Relaxed surfaces of BaF2 (Fm-3m)

Miller indices refer to the conventional cell with roughly a = 6.2 Å. A slab's termination, or an adsorbate's site, needn't be the most stable one. Unless it was free, the lattice is the bulk crystal's, which may come from another functional.

A (111) slab (4 Ba and 8 F atoms), relaxed in r2SCAN:
12
Lattice="4.3803 0 0 -2.1902 3.7935 0 0 0 28.3179" pbc="T T F"
F 2.19 1.264 8.01
Ba 0 0 8.811
F 0 2.529 9.719
F 0 0 11.454
Ba 0 2.529 12.368
F 2.19 1.264 13.26
F 0 2.529 15.058
Ba 2.19 1.264 15.95
F 0 0 16.864
F 2.19 1.264 18.599
Ba 0 0 19.507
F 0 2.529 20.308

A (110) slab (14 Ba and 28 F atoms), relaxed in r2SCAN:
42
Lattice="4.3803 0 0 0 12.3895 0 0 0 31.1312" pbc="T T F"
F 2.19 1.487 7.985
F 2.19 10.897 7.994
Ba 0 12.386 8.076
F 0 1.488 10.136
Ba 2.19 3.081 10.123
F 0 4.473 10.148
Ba 2.19 9.31 10.139
F 0 10.902 10.141
F 0 7.919 10.153
Ba 0 6.197 12.176
F 2.19 1.558 12.274
F 2.19 4.646 12.268
F 2.19 7.746 12.283
F 2.19 10.835 12.29
Ba 0 0 12.352
F 0 4.664 14.447
F 0 7.734 14.448
F 0 1.559 14.49
Ba 2.19 3.131 14.46
Ba 2.19 9.261 14.493
F 0 10.825 14.489
F 2.19 1.539 16.641
F 2.19 4.662 16.642
Ba 0 6.226 16.638
F 2.19 7.752 16.684
F 2.19 10.823 16.684
Ba 0 12.356 16.671
Ba 2.19 3.097 18.779
F 0 4.652 18.842
F 0 7.741 18.848
F 0 1.54 18.857
F 0 10.841 18.863
Ba 2.19 9.29 18.956
Ba 0 0.016 21.008
F 2.19 1.609 20.996
F 2.19 4.585 20.99
Ba 0 6.176 20.992
F 2.19 7.568 20.978
F 2.19 11.014 20.983
F 0 1.61 23.146
Ba 2.19 3.101 23.055
F 0 4.59 23.138

A (331) slab (10 Ba and 20 F atoms), relaxed in r2SCAN:
30
Lattice="4.3803 0 0 2.1902 9.5467 0 0 0 29.3011" pbc="T T F"
F 2.19 1.561 7.963
Ba 4.38 0.093 8.384
F 4.38 8.248 8.638
F 4.38 4.892 9.434
Ba 2.19 3.523 9.728
F 4.38 1.975 10.09
F 2.19 8.565 10.725
Ba 4.38 7.014 11.009
F 2.19 5.552 11.46
F 2.19 2.518 12.158
Ba 4.38 0.984 12.556
F 4.38 9.028 12.863
F 4.38 6.038 13.563
Ba 2.19 4.55 13.942
F 4.38 3.023 14.282
F 2.19 9.539 15.019
Ba 4.38 8.011 15.36
F 2.19 6.523 15.738
F 2.19 3.534 16.438
Ba 4.38 2.031 16.745
F 2.19 0.497 17.143
F 4.38 7.01 17.841
Ba 2.19 5.548 18.292
F 4.38 3.996 18.576
F 4.38 1.04 19.211
Ba 4.38 9.038 19.573
F 2.19 7.67 19.867
F 2.19 4.314 20.663
Ba 4.38 2.921 20.917
F 2.19 1.454 21.338
